Relaxed structures from a DFT study of interstitial H in amorphous In-Zn oxide (In:Zn = 2:1)

They can include metastable forms and reference structures, such as a clean host or a free molecule. Learned potentials proposed many of the starting structures, and made any amorphous part.

A periodic cell (HIn48O96Zn24, charge +1), relaxed in HSE06:
169
Lattice="13.0218 0 0 0 13.0218 0 0 0 13.0218" pbc="T T T"
O 3.496 4.742 0.148
O 2.678 1.045 0.371
O 2.208 7.513 0.352
In 0.003 7.622 0.364
O 5.084 2.045 0.572
O 10.919 7.996 0.562
O 2.496 10.839 0.631
Zn 3.279 9.112 0.815
Zn 12.78 4.672 0.86
Zn 9.78 6.353 0.872
O 0.364 12.786 0.938
In 6.934 2.776 0.996
Zn 7.285 8.771 0.982
In 3.206 2.942 1.125
O 10.842 4.386 1.101
In 5.909 5.936 1.064
O 6.445 12.255 1.067
O 0.972 3.22 1.169
O 5.225 9.282 1.236
O 10.206 0.061 1.417
In 8.462 11.779 1.366
O 7.774 6.913 1.497
O 11.647 10.375 1.461
In 2.421 12.509 1.827
O 0.343 6.29 1.965
O 8.591 9.786 2.077
In 2.444 6.696 2.317
In 12.082 12.124 2.398
O 6.211 4.296 2.472
In 10.6 8.857 2.483
O 4.538 6.613 2.573
O 7.514 1.781 2.745
O 3.034 3.978 2.941
O 10.399 6.535 2.855
O 2.734 8.818 2.852
Zn 9.391 0.893 3.096
In 5.919 12.672 3.099
O 3.83 0.021 3.184
In 10.506 4.305 3.169
In 4.88 8.793 3.267
O 1.07 11.656 3.34
O 8.076 12.291 3.401
In 8.45 6.83 3.728
O 12.408 8.665 3.688
O 1.031 1.462 3.818
In 4.679 4.826 3.811
In 1.297 3.501 3.926
O 5.78 10.635 3.873
O 10.398 2.388 3.981
O 8.654 4.785 4.031
In 12.67 6.601 3.955
O 6.85 8.118 3.987
In 1.227 9.743 4.04
O 11.193 12.885 4.019
O 12.415 4.504 4.118
In 7.321 3.224 4.199
In 7.917 10.169 4.185
O 1.783 6.411 4.284
O 9.574 8.711 4.335
Zn 12.226 1.464 4.41
Zn 2.356 0.064 4.618
O 5.436 3.376 5.243
O 5.866 12.902 5.282
O 4.342 8.764 5.391
O 4.779 6.089 5.46
O 9.009 11.286 5.635
O 8.081 1.998 5.721
In 11.235 8.813 5.679
Zn 10.91 11.884 5.664
Zn 7.805 12.991 5.749
O 11.614 6.739 5.845
In 4.856 10.922 5.825
Zn 4.99 1.501 5.926
O 1.569 4.095 5.884
In 2.833 7.296 5.857
O 1.371 8.791 5.874
O 12.293 10.549 5.908
O 2.762 11.459 5.901
In 6.195 7.792 5.976
O 3.088 1.17 6.11
In 10.132 2.345 6.199
O 12.308 2.393 6.187
O 7.958 6.662 6.364
In 12.577 4.554 6.463
O 6.746 9.806 6.504
O 10.73 0.363 6.847
Zn 9.873 6.375 6.806
Zn 2.145 2.603 6.909
O 10.482 4.387 6.92
In 4.874 4.732 7.009
In 1.086 10.436 7.16
O 9.896 8.831 7.333
Zn 12.667 0.962 7.464
In 8.463 10.555 7.518
Zn 2.878 12.787 7.471
Zn 7.367 2.595 7.552
O 3.161 6.242 7.658
O 7.928 12.692 7.727
O 5.784 1.511 7.755
O 0.908 12.489 7.85
O 6.634 4.414 8.041
O 4.809 11.208 8.006
O 3.671 3.454 8.059
O 5.669 7.558 8.052
O 9.189 2.289 8.198
O 0.282 5.222 8.268
In 7.365 6.339 8.437
Zn 5.773 9.501 8.498
O 1.172 2.314 8.591
In 9.767 0.249 8.742
O 2.41 9.442 8.671
In 6.15 12.674 8.83
In 2.218 4.689 8.91
O 9.456 6.193 8.858
O 12.691 10.284 8.886
In 9.78 4.118 8.959
In 10.898 9.26 9.066
O 9.816 11.102 9.104
Zn 4.833 2.235 9.228
O 3.564 0.084 9.269
O 11.771 0.862 9.303
In 3.619 7.509 9.27
O 7.099 10.659 9.334
In 0.002 12.239 9.816
Zn 2.39 1.474 9.941
O 12.062 7.737 9.863
In 3.561 10.979 9.933
In 0.826 8.985 10.107
In 12.757 2.559 10.184
In 12.67 5.817 10.17
O 4.663 9.061 10.195
O 11.348 4.109 10.34
O 1.756 7.141 10.315
O 3.86 5.563 10.415
O 6.211 0.997 10.494
O 7.343 6.894 10.474
O 8.526 3.637 10.573
O 9.097 0.287 10.738
O 1.21 4.213 10.687
Zn 9.393 7.118 10.715
O 1.593 11.061 10.708
O 3.89 2.443 10.904
O 9.785 9.017 10.9
In 8.438 10.747 10.851
O 0.896 0.959 11.05
Zn 7.892 1.809 11.036
Zn 6.156 8.297 11.251
Zn 7.624 5.169 11.412
Zn 4.62 4.124 11.619
O 4.606 11.765 11.633
O 11.932 11.768 11.655
H 4.803 6.489 11.833
In 2.224 5.81 11.918
In 4.642 0.755 12.032
O 9.45 5.726 12.101
O 0.016 9.268 12.146
O 11.617 2.043 12.203
In 10.107 3.644 12.233
O 7.091 9.677 12.239
In 10.465 0.234 12.319
O 0.023 5.877 12.298
O 5.175 7.103 12.487
In 10.972 9.874 12.483
O 6.341 4.433 12.619
In 0.779 11.183 12.609
O 9.398 11.3 12.579
O 8.599 2.269 12.886
In 0.577 1.589 13.017
Zn 5.606 10.84 13.005

A periodic cell (HIn48O96Zn24, charge +1), relaxed in r2SCAN:
169
Lattice="13.0218 0 0 0 13.0218 0 0 0 13.0218" pbc="T T T"
O 3.724 4.882 0.19
O 2.654 1.164 0.34
In 12.993 7.574 0.285
O 2.181 7.67 0.459
H 4.991 8.465 0.547
O 5.094 2.053 0.588
O 10.857 8.024 0.575
O 2.462 11.139 0.642
Zn 12.777 4.669 0.795
Zn 7.717 8.637 0.783
Zn 9.893 6.28 0.858
O 0.279 12.931 0.947
In 6.988 2.736 0.95
In 5.895 5.884 1.035
In 3.218 3.065 1.058
O 10.796 4.35 1.099
O 4.898 9.311 1.136
Zn 2.859 9.4 1.091
O 6.393 12.226 1.058
O 0.974 3.27 1.224
In 8.418 11.784 1.401
O 10.154 0.062 1.454
O 7.833 6.853 1.478
O 11.673 10.397 1.466
O 0.334 6.282 1.93
In 2.275 12.771 1.915
O 8.613 9.782 2.085
In 2.411 6.641 2.354
In 12.034 12.166 2.395
O 6.208 4.278 2.467
In 10.615 8.88 2.502
O 4.527 6.658 2.588
O 7.558 1.772 2.714
O 2.991 4.148 2.869
O 10.454 6.509 2.875
O 2.648 8.843 2.977
Zn 9.381 0.884 3.141
In 5.844 12.658 3.094
O 3.793 0.115 3.233
In 10.498 4.274 3.169
In 4.829 8.742 3.276
O 1.009 11.715 3.375
O 8.002 12.272 3.451
O 1.056 1.446 3.748
In 8.466 6.813 3.729
O 12.385 8.668 3.715
In 4.685 4.832 3.813
O 5.692 10.6 3.794
In 1.283 3.515 3.868
In 12.605 6.58 3.916
O 6.825 8.091 3.945
O 10.406 2.371 3.992
O 11.161 12.914 4.04
O 12.404 4.48 4.121
O 8.649 4.768 4.051
In 7.301 3.207 4.187
In 1.139 9.82 4.161
In 7.873 10.128 4.223
O 1.717 6.383 4.3
Zn 12.254 1.468 4.407
O 9.557 8.673 4.352
Zn 2.32 0.053 4.672
O 5.392 3.338 5.232
O 5.841 12.854 5.292
O 4.319 8.745 5.423
O 4.778 6.078 5.471
O 9.079 11.26 5.615
O 8.07 1.959 5.695
In 11.255 8.8 5.684
Zn 10.953 11.876 5.665
Zn 7.818 12.952 5.689
O 1.611 4.09 5.842
In 2.791 7.254 5.848
O 12.352 10.552 5.845
In 4.832 10.895 5.812
Zn 4.96 1.464 5.907
O 11.637 6.715 5.873
O 1.321 8.738 5.941
O 2.728 11.437 5.898
In 6.191 7.772 5.952
O 3.056 1.175 6.13
In 10.143 2.346 6.186
O 12.339 2.401 6.17
O 7.963 6.656 6.353
O 6.804 9.817 6.367
In 12.631 4.585 6.496
O 10.757 0.358 6.83
Zn 9.883 6.392 6.807
Zn 2.125 2.64 6.941
O 10.5 4.393 6.914
In 4.814 4.685 7.019
In 1.091 10.406 7.2
O 9.916 8.77 7.332
Zn 12.694 0.966 7.453
Zn 7.347 2.57 7.52
In 8.495 10.52 7.489
Zn 2.836 12.803 7.481
O 3.15 6.191 7.648
O 5.761 1.499 7.732
O 7.921 12.657 7.678
O 0.894 12.452 7.844
O 6.624 4.392 8.005
O 5.679 7.606 8.041
O 4.825 11.145 8
O 3.636 3.412 8.12
O 9.163 2.264 8.171
O 0.377 5.188 8.337
In 7.352 6.316 8.424
O 1.141 2.162 8.548
Zn 5.803 9.494 8.55
In 9.753 0.221 8.704
O 2.439 9.422 8.668
In 6.143 12.662 8.801
In 9.75 4.115 8.921
O 9.448 6.213 8.858
O 12.702 10.242 8.893
In 2.293 4.677 9.148
In 3.641 7.585 9.103
In 10.927 9.174 9.083
O 9.859 11.062 9.069
Zn 4.816 2.191 9.241
O 3.582 0.071 9.254
O 11.727 0.834 9.293
O 7.124 10.643 9.322
In 12.977 12.212 9.797
O 12.172 7.691 9.873
In 3.568 10.977 9.938
Zn 2.365 1.433 9.954
In 12.726 2.518 10.136
In 0.866 8.973 10.166
O 4.666 9.04 10.235
O 11.291 4.068 10.299
O 4.01 5.504 10.307
In 12.729 5.722 10.274
O 6.176 1.006 10.472
O 8.481 3.616 10.535
O 7.325 6.88 10.471
O 1.955 7.195 10.469
O 9.015 0.187 10.7
Zn 9.4 7.101 10.721
O 1.594 11.047 10.704
O 1.103 4.032 10.764
In 8.479 10.799 10.826
O 3.854 2.437 10.923
O 9.79 9 10.908
O 0.882 0.857 11.05
Zn 7.871 1.79 10.968
Zn 6.132 8.207 11.258
Zn 7.615 5.156 11.372
Zn 4.679 4.094 11.576
O 4.651 11.755 11.605
O 11.869 11.784 11.649
In 3.224 6.549 12.028
In 4.619 0.744 12.063
O 9.409 5.718 12.089
O 11.594 2.038 12.174
In 10.119 3.659 12.18
O 0.048 9.317 12.192
In 10.37 0.283 12.343
O 12.579 5.858 12.322
O 7.103 9.608 12.268
In 10.983 9.896 12.494
O 6.395 4.383 12.598
In 0.736 11.329 12.593
O 9.365 11.293 12.614
O 5.131 7.284 12.678
O 8.654 2.16 12.811
In 0.563 1.706 12.954
Zn 5.618 10.807 12.97

A periodic cell (HIn48O96Zn24, charge +1), relaxed in HSE06:
169
Lattice="13.0218 0 0 0 13.0218 0 0 0 13.0218" pbc="T T T"
O 3.696 4.875 0.194
In 13.009 7.58 0.27
O 2.645 1.161 0.361
O 2.183 7.682 0.465
O 5.089 2.062 0.562
O 10.882 8.033 0.574
H 4.992 8.471 0.57
O 2.432 11.127 0.647
Zn 12.791 4.683 0.794
Zn 9.952 6.271 0.832
Zn 7.7 8.662 0.791
O 0.271 12.918 0.94
In 6.968 2.761 0.952
In 5.866 5.888 1.037
In 3.203 3.058 1.062
O 10.814 4.336 1.099
Zn 2.885 9.406 1.101
O 6.407 12.193 1.086
O 0.979 3.269 1.18
O 4.914 9.306 1.159
O 10.148 0.056 1.429
In 8.431 11.783 1.411
O 7.793 6.868 1.466
O 11.638 10.402 1.477
O 0.342 6.31 1.931
In 2.265 12.753 1.905
O 8.613 9.788 2.094
In 2.396 6.704 2.372
In 12.038 12.159 2.39
O 6.194 4.304 2.473
In 10.623 8.87 2.498
O 4.498 6.651 2.598
O 7.632 1.863 2.694
O 10.447 6.509 2.84
O 3.009 4.058 2.905
O 2.658 8.86 2.991
Zn 9.395 0.93 3.095
In 5.822 12.578 3.104
O 3.789 0.057 3.212
In 10.504 4.282 3.165
In 4.836 8.719 3.301
O 0.998 11.695 3.361
O 7.982 12.289 3.449
In 8.451 6.816 3.63
O 12.384 8.652 3.714
O 1.052 1.451 3.759
In 4.671 4.822 3.816
O 5.708 10.561 3.826
In 1.287 3.506 3.896
In 12.616 6.574 3.922
O 10.415 2.393 3.999
O 8.656 4.798 4.039
O 6.827 8.07 3.967
O 11.167 12.918 4.018
O 12.414 4.485 4.097
In 7.318 3.236 4.188
In 1.12 9.815 4.157
In 7.88 10.115 4.223
O 1.726 6.398 4.306
O 9.553 8.653 4.327
Zn 12.248 1.473 4.41
Zn 2.354 0.058 4.669
O 5.418 3.345 5.229
O 5.828 12.837 5.284
O 4.339 8.729 5.436
O 4.767 6.063 5.473
O 9.075 11.235 5.6
Zn 10.948 11.877 5.644
O 8.077 1.977 5.687
In 11.227 8.785 5.675
Zn 7.81 12.954 5.667
O 12.332 10.523 5.844
In 4.838 10.88 5.838
Zn 4.97 1.464 5.903
O 1.578 4.093 5.853
O 11.619 6.71 5.855
In 2.8 7.264 5.853
O 1.354 8.764 5.931
O 2.753 11.445 5.911
In 6.207 7.763 5.976
O 3.063 1.191 6.129
In 10.142 2.341 6.19
O 12.322 2.404 6.176
O 7.939 6.649 6.426
O 6.809 9.807 6.392
In 12.619 4.576 6.511
O 10.754 0.354 6.826
Zn 9.862 6.365 6.808
O 10.505 4.382 6.93
Zn 2.125 2.649 6.95
In 4.818 4.691 7.019
In 1.083 10.405 7.198
O 9.929 8.784 7.34
Zn 12.684 0.965 7.46
Zn 7.349 2.581 7.511
In 8.508 10.522 7.483
Zn 2.823 12.81 7.474
O 5.773 1.489 7.729
O 3.154 6.228 7.656
O 7.941 12.653 7.661
O 0.882 12.435 7.836
O 6.601 4.393 8.019
O 4.846 11.167 8.016
O 3.624 3.441 8.117
O 5.678 7.61 8.058
O 9.168 2.263 8.168
O 0.377 5.21 8.329
O 1.119 2.147 8.54
In 7.336 6.306 8.454
Zn 5.82 9.507 8.557
In 9.76 0.217 8.7
O 2.436 9.449 8.67
In 6.18 12.662 8.789
In 9.752 4.103 8.933
O 9.435 6.186 8.873
O 12.705 10.242 8.899
In 2.294 4.718 9.139
In 3.638 7.62 9.106
In 10.941 9.174 9.082
O 9.862 11.057 9.066
Zn 4.797 2.17 9.216
O 3.554 0.076 9.253
O 11.729 0.82 9.3
O 7.15 10.656 9.322
In 12.983 12.21 9.79
O 12.194 7.69 9.858
In 3.568 10.998 9.938
Zn 2.348 1.443 9.956
In 12.726 2.512 10.136
In 0.868 8.983 10.164
O 4.671 9.065 10.226
O 11.294 4.052 10.302
O 3.983 5.51 10.321
In 12.711 5.713 10.263
O 6.184 0.978 10.462
O 8.486 3.607 10.533
O 7.321 6.867 10.487
O 1.992 7.25 10.486
O 9.043 0.191 10.698
O 1.094 4.04 10.72
Zn 9.387 7.092 10.719
O 1.591 11.057 10.701
In 8.5 10.777 10.819
O 3.863 2.426 10.908
O 9.812 8.993 10.904
Zn 7.877 1.776 10.975
O 0.867 0.872 11.057
Zn 6.114 8.196 11.266
Zn 7.626 5.138 11.391
Zn 4.651 4.097 11.585
O 4.617 11.772 11.626
O 11.875 11.775 11.647
In 4.62 0.756 12.044
In 3.216 6.549 12.039
O 9.425 5.699 12.09
O 11.583 2.022 12.181
In 10.112 3.634 12.19
O 0.043 9.324 12.191
In 10.39 0.256 12.326
O 12.616 5.872 12.309
O 7.097 9.606 12.255
In 10.987 9.896 12.5
O 6.375 4.402 12.608
In 0.737 11.326 12.579
O 9.361 11.278 12.608
O 5.108 7.287 12.691
O 8.622 2.192 12.814
In 0.554 1.691 12.962
Zn 5.628 10.815 12.956

A periodic cell (HIn48O96Zn24, charge +1), relaxed in r2SCAN:
169
Lattice="13.0218 0 0 0 13.0218 0 0 0 13.0218" pbc="T T T"
O 3.546 4.81 0.107
O 2.671 1.06 0.335
In 0.017 7.549 0.267
O 2.224 7.68 0.413
O 5.064 2.057 0.597
O 10.913 7.981 0.553
O 2.499 10.93 0.651
Zn 12.75 4.658 0.827
Zn 9.793 6.339 0.858
O 0.344 12.796 0.943
In 6.948 2.745 0.979
O 0.992 3.25 0.991
In 5.904 5.935 1.027
Zn 7.263 8.758 0.977
Zn 3.289 9.255 0.952
In 3.181 3.002 1.067
O 10.809 4.353 1.095
O 6.432 12.301 1.054
O 5.239 9.372 1.282
O 10.189 0.059 1.444
In 8.438 11.778 1.394
O 7.802 6.909 1.497
O 11.68 10.374 1.454
O 0.354 6.265 1.912
In 2.39 12.598 1.857
O 8.574 9.778 2.091
In 2.436 6.667 2.311
In 12.052 12.141 2.4
O 6.226 4.298 2.463
In 10.595 8.861 2.468
O 4.536 6.638 2.579
O 7.506 1.759 2.745
O 2.988 4.077 2.882
O 10.44 6.51 2.855
O 2.72 8.824 2.913
Zn 9.385 0.882 3.132
In 5.897 12.705 3.102
O 3.813 0.087 3.223
In 10.496 4.287 3.166
In 4.882 8.79 3.291
O 1.054 11.721 3.378
O 8.063 12.298 3.448
In 8.457 6.82 3.706
O 12.399 8.659 3.68
O 1.039 1.524 3.781
In 4.682 4.835 3.786
In 12.625 6.579 3.903
O 5.766 10.652 3.876
O 10.388 2.381 3.99
In 1.324 3.57 3.999
O 6.848 8.108 3.981
O 11.192 12.923 4.035
O 12.407 4.486 4.119
O 8.654 4.781 4.063
In 1.192 9.785 4.051
In 7.299 3.223 4.196
In 7.906 10.148 4.218
O 1.745 6.343 4.264
O 9.58 8.675 4.341
Zn 12.24 1.507 4.401
Zn 2.309 0.093 4.631
O 5.384 3.356 5.23
O 5.854 12.916 5.296
O 4.336 8.768 5.422
O 4.784 6.085 5.454
O 9.066 11.269 5.629
O 8.068 1.993 5.715
In 11.281 8.804 5.662
Zn 10.941 11.892 5.658
Zn 7.82 12.981 5.698
In 2.812 7.278 5.791
O 12.333 10.568 5.84
In 4.849 10.934 5.825
Zn 4.938 1.491 5.918
O 11.658 6.71 5.877
O 1.335 8.761 5.864
O 2.747 11.478 5.897
O 1.58 4.155 5.961
In 6.197 7.778 5.972
O 3.026 1.214 6.117
In 10.132 2.371 6.199
O 12.321 2.426 6.193
O 7.951 6.655 6.402
O 6.788 9.807 6.448
In 12.584 4.618 6.53
O 10.729 0.375 6.822
Zn 9.876 6.455 6.847
O 10.482 4.421 6.95
Zn 2.085 2.632 6.988
In 4.825 4.686 6.997
In 1.097 10.437 7.133
O 9.927 8.754 7.31
Zn 12.662 0.95 7.439
Zn 7.341 2.573 7.537
In 8.484 10.531 7.499
Zn 2.846 12.814 7.463
O 3.144 6.239 7.604
O 5.741 1.524 7.745
O 7.907 12.681 7.677
O 0.893 12.48 7.836
O 6.609 4.389 8.029
O 4.818 11.18 8.002
O 3.617 3.435 8.104
O 5.667 7.608 8.054
O 9.161 2.275 8.193
O 0.352 5.157 8.411
In 7.335 6.317 8.454
Zn 5.817 9.518 8.531
O 1.084 2.23 8.604
O 2.434 9.444 8.611
In 9.724 0.217 8.708
In 6.136 12.687 8.812
O 9.449 6.218 8.895
O 12.71 10.248 8.852
In 9.722 4.125 8.95
In 2.312 4.789 9.062
In 3.654 7.637 9.055
In 10.915 9.212 9.063
O 9.835 11.064 9.074
O 3.557 0.085 9.248
O 11.704 0.763 9.285
Zn 4.807 2.235 9.251
O 7.109 10.685 9.322
O 12.163 7.72 9.797
In 13.002 12.179 9.802
Zn 2.353 1.453 9.934
In 3.575 10.994 9.934
In 0.879 8.962 10.096
In 12.631 2.432 10.157
In 12.604 5.778 10.234
O 4.654 9.073 10.217
O 11.304 4.053 10.319
O 3.984 5.46 10.257
O 1.96 7.171 10.383
O 6.164 1.031 10.48
O 7.306 6.888 10.488
O 8.479 3.616 10.573
O 9.011 0.201 10.714
Zn 9.333 7.125 10.748
O 1.605 11.014 10.707
O 1.164 3.964 10.758
O 3.827 2.436 10.924
O 9.788 8.996 10.888
In 8.432 10.761 10.858
O 0.866 0.857 11.018
Zn 7.86 1.784 11.012
Zn 6.093 8.239 11.312
Zn 7.582 5.161 11.394
Zn 4.655 4.097 11.591
O 4.632 11.767 11.622
H 1.395 4.177 11.674
O 11.907 11.742 11.656
In 3.226 6.544 11.973
In 4.606 0.754 12.062
O 9.41 5.711 12.096
O 0.02 9.246 12.116
O 11.581 2.001 12.165
In 10.083 3.632 12.221
O 7.081 9.663 12.231
In 10.393 0.221 12.323
O 12.835 5.802 12.263
In 10.973 9.857 12.481
O 6.36 4.379 12.614
O 5.126 7.146 12.561
In 0.765 11.172 12.62
O 9.387 11.279 12.61
O 8.618 2.173 12.857
In 0.557 1.557 12.964
Zn 5.619 10.851 12.998

A periodic cell (HIn48O96Zn24, charge +1), relaxed in r2SCAN:
169
Lattice="13.0218 0 0 0 13.0218 0 0 0 13.0218" pbc="T T T"
O 2.649 1.066 0.323
In 0.01 7.549 0.274
O 2.22 7.686 0.414
O 5.036 2.068 0.587
O 10.908 7.984 0.566
O 2.51 10.936 0.645
Zn 12.772 4.647 0.819
Zn 9.804 6.337 0.872
Zn 3.293 9.257 0.945
O 0.341 12.791 0.942
In 6.916 2.756 0.981
Zn 7.292 8.782 0.984
O 6.435 12.303 1.043
In 3.151 2.992 1.067
O 10.805 4.378 1.096
In 5.986 5.984 1.051
O 0.918 3.186 1.178
O 5.247 9.362 1.268
O 10.191 0.069 1.435
In 8.442 11.791 1.383
O 7.843 6.938 1.518
O 11.681 10.376 1.451
O 0.357 6.265 1.915
In 2.392 12.602 1.854
O 8.587 9.797 2.094
In 2.43 6.686 2.321
In 12.057 12.139 2.403
O 6.237 4.314 2.453
In 10.595 8.868 2.477
O 4.539 6.638 2.552
O 7.437 1.734 2.753
O 2.989 4.121 2.846
O 10.449 6.518 2.889
O 2.731 8.835 2.91
Zn 9.383 0.869 3.142
In 5.916 12.742 3.096
O 3.82 0.101 3.213
In 10.495 4.281 3.161
In 4.893 8.805 3.282
O 1.058 11.715 3.369
O 8.08 12.303 3.437
O 12.402 8.669 3.683
O 1.043 1.495 3.8
In 4.685 4.846 3.773
In 8.485 6.826 3.787
In 1.3 3.553 3.918
In 12.613 6.582 3.899
O 5.773 10.671 3.863
O 10.379 2.372 3.985
O 6.855 8.117 3.971
O 11.189 12.915 4.035
O 12.399 4.486 4.116
O 8.652 4.769 4.055
In 1.199 9.787 4.053
In 7.298 3.216 4.196
In 7.909 10.167 4.218
O 1.736 6.374 4.267
Zn 12.241 1.493 4.409
O 9.588 8.7 4.355
Zn 2.322 0.089 4.632
O 5.38 3.361 5.213
O 5.863 12.922 5.296
O 4.794 6.099 5.436
O 4.34 8.781 5.411
O 9.057 11.291 5.638
O 8.07 1.995 5.72
In 11.295 8.812 5.671
Zn 10.936 11.894 5.666
Zn 7.819 12.989 5.723
In 2.814 7.297 5.786
O 12.335 10.581 5.849
In 4.859 10.944 5.818
Zn 4.948 1.498 5.918
O 1.579 4.13 5.897
O 11.664 6.719 5.879
O 1.335 8.775 5.871
O 2.752 11.476 5.894
In 6.199 7.792 5.961
O 3.043 1.202 6.12
In 10.133 2.374 6.201
O 12.317 2.42 6.191
O 7.973 6.667 6.357
O 6.794 9.816 6.438
In 12.598 4.609 6.507
O 10.729 0.376 6.831
Zn 2.081 2.628 6.947
O 10.493 4.425 6.947
Zn 9.895 6.457 6.854
In 4.83 4.697 6.975
In 1.098 10.445 7.14
O 9.93 8.765 7.313
Zn 12.664 0.952 7.443
Zn 7.351 2.58 7.547
In 8.485 10.535 7.505
Zn 2.857 12.808 7.463
O 3.141 6.239 7.58
O 5.756 1.52 7.743
O 7.911 12.684 7.7
O 0.901 12.487 7.843
O 6.616 4.401 8.002
O 5.675 7.605 8.038
O 4.823 11.173 8.002
O 3.627 3.429 8.063
O 9.171 2.284 8.195
O 0.352 5.145 8.395
In 7.341 6.321 8.437
Zn 5.809 9.509 8.536
O 1.097 2.24 8.591
O 2.437 9.437 8.618
In 9.73 0.224 8.721
In 6.135 12.682 8.825
O 9.442 6.223 8.887
O 12.707 10.26 8.855
In 9.743 4.132 8.954
In 2.316 4.764 9.021
In 3.655 7.605 9.064
In 10.916 9.212 9.069
O 9.831 11.066 9.09
Zn 4.807 2.233 9.227
O 3.562 0.073 9.25
O 11.715 0.777 9.29
O 7.107 10.672 9.323
O 12.167 7.718 9.783
In 13.006 12.189 9.809
Zn 2.352 1.442 9.92
In 3.574 10.981 9.933
In 0.874 8.968 10.094
In 12.649 2.452 10.156
O 3.989 5.502 10.203
In 12.66 5.788 10.242
O 4.648 9.051 10.223
O 11.324 4.069 10.323
O 1.923 7.162 10.383
O 6.173 1.028 10.486
O 7.292 6.878 10.481
O 8.48 3.626 10.566
O 9.026 0.23 10.725
O 1.605 11.021 10.71
O 1.199 4.006 10.752
Zn 9.319 7.114 10.755
O 3.831 2.433 10.884
O 9.789 8.982 10.893
In 8.427 10.734 10.859
O 0.866 0.888 11.03
Zn 7.863 1.796 11.023
Zn 6.074 8.21 11.328
Zn 7.554 5.147 11.392
H 1.649 4.14 11.606
Zn 4.621 4.113 11.556
O 4.637 11.767 11.614
O 11.912 11.743 11.656
In 4.602 0.76 12.044
In 3.194 6.54 11.963
O 9.373 5.713 12.112
O 0.017 9.244 12.117
O 11.578 2.017 12.171
In 10.082 3.651 12.225
O 7.075 9.643 12.227
In 10.412 0.217 12.317
O 12.771 5.806 12.28
In 10.972 9.853 12.484
O 6.298 4.403 12.617
O 5.1 7.098 12.57
In 0.767 11.168 12.625
O 9.385 11.277 12.599
O 8.592 2.219 12.871
O 3.261 4.686 12.914
In 0.533 1.571 12.99
Zn 5.621 10.853 12.995
